Relaxed structures from a DFT study of the Si adatom on Si-terminated C49 TiSi2(010)

They can include metastable forms and reference structures, such as a clean host or a free molecule. Learned potentials proposed many of the starting structures, and made any amorphous part.

The clean face (7 Si and 3 Ti atoms), relaxed in r2SCAN with the first 4 atoms held:
10
Lattice="3.5269 0 0 0 3.5652 0 0 0 24" pbc="T T F"
Si 0 2.674 6.5
Ti 1.764 0.891 7.106
Si 0 0.891 9.094
Si 1.764 2.674 9.086
Ti 0 2.674 11.08
Si 1.764 0.891 11.724
Si 1.764 2.674 13.363
Ti 0 0.891 13.812
Si 0 2.674 15.888
Si 1.764 0.891 15.954

A slab (56 Si and 24 Ti atoms), relaxed in r2SCAN with the first 32 atoms held:
80
Lattice="7.0539 -7.1303 0 7.0539 7.1303 0 0 0 24" pbc="T T F"
Si 7.054 -4.457 6.5
Si 3.527 -0.891 6.5
Si 7.054 -0.891 6.5
Si 10.581 -0.891 6.5
Si 3.527 2.674 6.5
Si 7.054 2.674 6.5
Si 10.581 2.674 6.5
Si 7.054 6.239 6.5
Ti 5.29 -2.674 7.106
Ti 8.817 -2.674 7.106
Ti 1.763 0.891 7.106
Ti 5.29 0.891 7.106
Ti 8.817 0.891 7.106
Ti 12.344 0.891 7.106
Ti 5.29 4.456 7.106
Ti 8.817 4.456 7.106
Si 7.054 -6.239 9.094
Si 5.29 -4.457 9.086
Si 8.817 -4.457 9.086
Si 3.527 -2.674 9.094
Si 7.054 -2.674 9.094
Si 10.581 -2.674 9.094
Si 1.763 -0.891 9.086
Si 5.29 -0.891 9.086
Si 8.817 -0.891 9.086
Si 12.344 -0.891 9.086
Si 3.527 0.891 9.094
Si 7.054 0.891 9.094
Si 10.581 0.891 9.094
Si 5.29 2.674 9.086
Si 8.817 2.674 9.086
Si 7.054 4.456 9.094
Ti 7.054 -4.457 11.079
Ti 3.527 -0.891 11.079
Ti 7.054 -0.891 11.079
Ti 10.581 -0.891 11.079
Ti 3.527 2.674 11.079
Ti 7.054 2.674 11.079
Ti 10.581 2.674 11.079
Ti 7.054 6.239 11.079
Si 5.29 -2.674 11.721
Si 8.817 -2.674 11.721
Si 1.763 0.891 11.721
Si 5.29 0.891 11.721
Si 8.817 0.891 11.721
Si 12.344 0.891 11.721
Si 5.29 4.456 11.721
Si 8.817 4.456 11.721
Si 5.29 -4.457 13.362
Si 8.817 -4.457 13.362
Si 1.763 -0.891 13.362
Si 5.29 -0.891 13.362
Si 8.817 -0.891 13.362
Si 12.344 -0.891 13.362
Si 5.29 2.674 13.362
Si 8.817 2.674 13.362
Ti 7.054 -6.239 13.809
Ti 3.527 -2.674 13.809
Ti 7.054 -2.674 13.809
Ti 10.581 -2.674 13.809
Ti 3.527 0.891 13.809
Ti 7.054 0.891 13.809
Ti 10.581 0.891 13.809
Ti 7.054 4.456 13.809
Si 7.054 -4.457 15.885
Si 5.29 -2.674 15.941
Si 8.817 -2.674 15.941
Si 3.527 -0.891 15.885
Si 7.054 -0.891 15.885
Si 10.581 -0.891 15.885
Si 1.763 0.891 15.941
Si 5.29 0.891 15.941
Si 8.817 0.891 15.941
Si 12.344 0.891 15.941
Si 3.527 2.674 15.885
Si 7.054 2.674 15.885
Si 10.581 2.674 15.885
Si 5.29 4.456 15.941
Si 8.817 4.456 15.941
Si 7.054 6.239 15.885

A slab (57 Si and 24 Ti atoms), relaxed in r2SCAN with the first 32 atoms held:
81
Lattice="7.0539 -7.1303 0 7.0539 7.1303 0 0 0 24" pbc="T T F"
Si 7.054 -4.457 6.5
Si 3.527 -0.891 6.5
Si 7.054 -0.891 6.5
Si 10.581 -0.891 6.5
Si 3.527 2.674 6.5
Si 7.054 2.674 6.5
Si 10.581 2.674 6.5
Si 7.054 6.239 6.5
Ti 5.29 -2.674 7.106
Ti 8.817 -2.674 7.106
Ti 1.763 0.891 7.106
Ti 5.29 0.891 7.106
Ti 8.817 0.891 7.106
Ti 12.344 0.891 7.106
Ti 5.29 4.456 7.106
Ti 8.817 4.456 7.106
Si 7.054 -6.239 9.094
Si 5.29 -4.457 9.086
Si 8.817 -4.457 9.086
Si 3.527 -2.674 9.094
Si 7.054 -2.674 9.094
Si 10.581 -2.674 9.094
Si 1.763 -0.891 9.086
Si 5.29 -0.891 9.086
Si 8.817 -0.891 9.086
Si 12.344 -0.891 9.086
Si 3.527 0.891 9.094
Si 7.054 0.891 9.094
Si 10.581 0.891 9.094
Si 5.29 2.674 9.086
Si 8.817 2.674 9.086
Si 7.054 4.456 9.094
Ti 7.053 -4.456 11.078
Ti 3.522 -0.895 11.078
Ti 7.059 -0.887 11.079
Ti 10.576 -0.887 11.079
Ti 3.527 2.674 11.078
Ti 7.05 2.674 11.083
Ti 10.584 2.674 11.083
Ti 7.059 6.235 11.078
Si 5.291 -2.661 11.712
Si 8.817 -2.678 11.707
Si 1.763 0.896 11.707
Si 5.29 0.878 11.712
Si 8.817 0.917 11.742
Si 12.345 0.878 11.712
Si 8.817 4.431 11.742
Si 5.29 4.47 11.712
Si 5.282 -4.457 13.304
Si 8.817 -4.457 13.339
Si 1.763 -0.889 13.315
Si 8.817 -0.893 13.315
Si 5.299 2.674 13.304
Si 5.29 -0.891 13.369
Si 12.344 -0.891 13.369
Si 8.817 2.674 13.441
Ti 7.044 -6.245 13.809
Ti 3.533 -2.667 13.833
Ti 7.044 -2.668 13.809
Ti 10.591 -2.667 13.809
Ti 3.537 0.885 13.809
Ti 7.048 0.885 13.833
Ti 10.587 0.885 13.833
Ti 7.048 4.463 13.833
Si 6.993 -4.457 15.798
Si 8.817 -2.625 15.804
Si 1.764 0.842 15.804
Si 3.588 2.674 15.798
Si 3.541 -0.899 15.925
Si 7.04 -0.884 15.925
Si 10.595 -0.883 15.925
Si 7.054 2.674 15.931
Si 10.58 2.674 15.931
Si 7.04 6.231 15.925
Si 5.279 -2.662 15.967
Si 5.302 0.879 15.967
Si 8.817 0.887 15.988
Si 12.332 0.88 15.968
Si 5.302 4.468 15.967
Si 8.817 4.461 15.988
Si 8.817 -4.456 17.471

A slab (57 Si and 24 Ti atoms), relaxed in r2SCAN with the first 32 atoms held:
81
Lattice="7.0539 -7.1303 0 7.0539 7.1303 0 0 0 24" pbc="T T F"
Si 7.054 -4.457 6.5
Si 3.527 -0.891 6.5
Si 7.054 -0.891 6.5
Si 10.581 -0.891 6.5
Si 3.527 2.674 6.5
Si 7.054 2.674 6.5
Si 10.581 2.674 6.5
Si 7.054 6.239 6.5
Ti 5.29 -2.674 7.106
Ti 8.817 -2.674 7.106
Ti 1.763 0.891 7.106
Ti 5.29 0.891 7.106
Ti 8.817 0.891 7.106
Ti 12.344 0.891 7.106
Ti 5.29 4.456 7.106
Ti 8.817 4.456 7.106
Si 7.054 -6.239 9.094
Si 5.29 -4.457 9.086
Si 8.817 -4.457 9.086
Si 3.527 -2.674 9.094
Si 7.054 -2.674 9.094
Si 10.581 -2.674 9.094
Si 1.763 -0.891 9.086
Si 5.29 -0.891 9.086
Si 8.817 -0.891 9.086
Si 12.344 -0.891 9.086
Si 3.527 0.891 9.094
Si 7.054 0.891 9.094
Si 10.581 0.891 9.094
Si 5.29 2.674 9.086
Si 8.817 2.674 9.086
Si 7.054 4.456 9.094
Ti 7.059 -4.463 11.093
Ti 3.522 -0.884 11.093
Ti 7.05 -0.892 11.07
Ti 10.585 -0.892 11.07
Ti 3.522 2.667 11.093
Ti 7.05 2.675 11.07
Ti 10.585 2.675 11.07
Ti 7.059 6.246 11.093
Si 5.29 -2.674 11.683
Si 8.817 -2.68 11.713
Si 5.275 0.891 11.715
Si 8.817 0.891 11.664
Si 12.36 0.891 11.715
Si 5.29 4.456 11.683
Si 8.817 4.463 11.713
Si 1.763 0.891 11.771
Si 5.297 -4.451 13.315
Si 5.284 -0.897 13.315
Si 8.817 -0.869 13.3
Si 12.35 -0.897 13.315
Si 5.284 2.679 13.315
Si 8.817 2.651 13.299
Si 8.817 -4.468 13.394
Si 1.763 -0.88 13.394
Ti 3.525 -2.711 13.781
Ti 7.056 -2.637 13.781
Ti 10.579 -2.637 13.781
Ti 7.044 0.891 13.778
Ti 10.591 0.891 13.778
Ti 7.056 4.42 13.781
Ti 6.999 -6.239 13.934
Ti 3.582 0.891 13.934
Si 7.098 -4.284 15.778
Si 3.483 -1.064 15.778
Si 3.483 2.847 15.778
Si 7.098 6.067 15.778
Si 5.29 -2.674 15.864
Si 7.086 -0.89 15.861
Si 10.549 -0.891 15.861
Si 8.817 0.891 15.869
Si 7.086 2.673 15.861
Si 10.549 2.673 15.861
Si 5.29 4.456 15.864
Si 8.817 -2.603 15.956
Si 8.817 4.386 15.956
Si 5.559 0.891 16.061
Si 12.075 0.891 16.061
Si 7.178 -6.239 17.022
Si 3.403 0.891 17.022

A slab (57 Si and 24 Ti atoms), relaxed in r2SCAN with the first 32 atoms held:
81
Lattice="7.0539 -7.1303 0 7.0539 7.1303 0 0 0 24" pbc="T T F"
Si 7.054 -4.457 6.5
Si 3.527 -0.891 6.5
Si 7.054 -0.891 6.5
Si 10.581 -0.891 6.5
Si 3.527 2.674 6.5
Si 7.054 2.674 6.5
Si 10.581 2.674 6.5
Si 7.054 6.239 6.5
Ti 5.29 -2.674 7.106
Ti 8.817 -2.674 7.106
Ti 1.763 0.891 7.106
Ti 5.29 0.891 7.106
Ti 8.817 0.891 7.106
Ti 12.344 0.891 7.106
Ti 5.29 4.456 7.106
Ti 8.817 4.456 7.106
Si 7.054 -6.239 9.094
Si 5.29 -4.457 9.086
Si 8.817 -4.457 9.086
Si 3.527 -2.674 9.094
Si 7.054 -2.674 9.094
Si 10.581 -2.674 9.094
Si 1.763 -0.891 9.086
Si 5.29 -0.891 9.086
Si 8.817 -0.891 9.086
Si 12.344 -0.891 9.086
Si 3.527 0.891 9.094
Si 7.054 0.891 9.094
Si 10.581 0.891 9.094
Si 5.29 2.674 9.086
Si 8.817 2.674 9.086
Si 7.054 4.456 9.094
Ti 7.054 -4.461 11.089
Ti 3.523 -0.892 11.079
Ti 7.054 -0.889 11.074
Ti 10.584 -0.891 11.079
Ti 3.523 2.674 11.079
Ti 7.054 2.672 11.074
Ti 10.584 2.674 11.079
Ti 7.054 6.243 11.089
Si 5.289 -2.665 11.709
Si 8.818 -2.665 11.709
Si 1.749 0.891 11.722
Si 5.288 0.891 11.714
Si 8.819 0.891 11.714
Si 12.358 0.891 11.722
Si 5.289 4.448 11.709
Si 8.818 4.448 11.709
Si 5.291 -4.458 13.33
Si 8.816 -4.458 13.33
Si 1.762 -0.89 13.33
Si 5.293 -0.892 13.348
Si 8.814 -0.891 13.349
Si 12.346 -0.89 13.329
Si 5.293 2.674 13.348
Si 8.815 2.674 13.349
Ti 3.527 -2.674 13.825
Ti 7.054 -2.664 13.793
Ti 10.581 -2.674 13.825
Ti 3.536 0.891 13.79
Ti 7.054 0.891 13.814
Ti 10.571 0.891 13.79
Ti 7.054 4.446 13.793
Ti 7.054 -6.239 13.98
Si 7.054 -4.239 15.891
Si 5.279 -2.65 15.932
Si 8.829 -2.65 15.932
Si 3.565 -0.909 15.886
Si 7.054 -0.877 15.933
Si 10.543 -0.909 15.886
Si 2.015 0.891 15.93
Si 12.093 0.891 15.93
Si 3.564 2.691 15.886
Si 7.054 2.659 15.932
Si 10.543 2.691 15.886
Si 5.279 4.432 15.932
Si 8.829 4.432 15.932
Si 7.054 6.021 15.89
Si 5.311 0.891 15.977
Si 8.797 0.891 15.978
Si 7.054 -6.24 17.19

A slab (57 Si and 24 Ti atoms), relaxed in r2SCAN with the first 32 atoms held:
81
Lattice="7.0539 -7.1303 0 7.0539 7.1303 0 0 0 24" pbc="T T F"
Si 7.054 -4.457 6.5
Si 3.527 -0.891 6.5
Si 7.054 -0.891 6.5
Si 10.581 -0.891 6.5
Si 3.527 2.674 6.5
Si 7.054 2.674 6.5
Si 10.581 2.674 6.5
Si 7.054 6.239 6.5
Ti 5.29 -2.674 7.106
Ti 8.817 -2.674 7.106
Ti 1.763 0.891 7.106
Ti 5.29 0.891 7.106
Ti 8.817 0.891 7.106
Ti 12.344 0.891 7.106
Ti 5.29 4.456 7.106
Ti 8.817 4.456 7.106
Si 7.054 -6.239 9.094
Si 5.29 -4.457 9.086
Si 8.817 -4.457 9.086
Si 3.527 -2.674 9.094
Si 7.054 -2.674 9.094
Si 10.581 -2.674 9.094
Si 1.763 -0.891 9.086
Si 5.29 -0.891 9.086
Si 8.817 -0.891 9.086
Si 12.344 -0.891 9.086
Si 3.527 0.891 9.094
Si 7.054 0.891 9.094
Si 10.581 0.891 9.094
Si 5.29 2.674 9.086
Si 8.817 2.674 9.086
Si 7.054 4.456 9.094
Ti 7.054 -4.464 11.082
Ti 3.521 -0.891 11.08
Ti 7.054 -0.891 11.062
Ti 10.587 -0.891 11.08
Ti 3.527 2.674 11.078
Ti 7.054 2.681 11.082
Ti 10.581 2.674 11.078
Ti 7.054 6.239 11.089
Si 5.291 -2.677 11.681
Si 8.816 -2.677 11.681
Si 5.291 0.894 11.681
Si 8.816 0.894 11.681
Si 1.741 0.875 11.758
Si 12.367 0.875 11.758
Si 5.313 4.472 11.758
Si 8.794 4.472 11.758
Si 5.284 -4.455 13.326
Si 8.824 -4.455 13.325
Si 5.316 -0.891 13.286
Si 8.791 -0.891 13.287
Si 5.284 2.672 13.325
Si 8.823 2.672 13.325
Si 1.712 -0.891 13.428
Si 12.395 -0.891 13.429
Ti 3.553 -2.659 13.794
Ti 7.053 -2.684 13.78
Ti 10.554 -2.658 13.793
Ti 3.553 0.876 13.794
Ti 7.053 0.901 13.78
Ti 10.554 0.875 13.793
Ti 7.054 -6.177 13.97
Ti 7.054 4.394 13.97
Si 7.053 -0.892 15.791
Si 1.944 0.858 15.845
Si 12.163 0.855 15.843
Si 3.527 2.675 15.825
Si 10.58 2.673 15.824
Si 5.11 4.492 15.844
Si 8.998 4.49 15.845
Si 5.279 -2.621 15.899
Si 8.827 -2.622 15.898
Si 5.279 0.838 15.899
Si 8.828 0.839 15.898
Si 3.586 -0.891 15.956
Si 10.52 -0.892 15.956
Si 7.054 -4.124 16.1
Si 7.054 2.34 16.1
Si 7.052 -6.233 17.097
Si 7.053 4.449 17.097
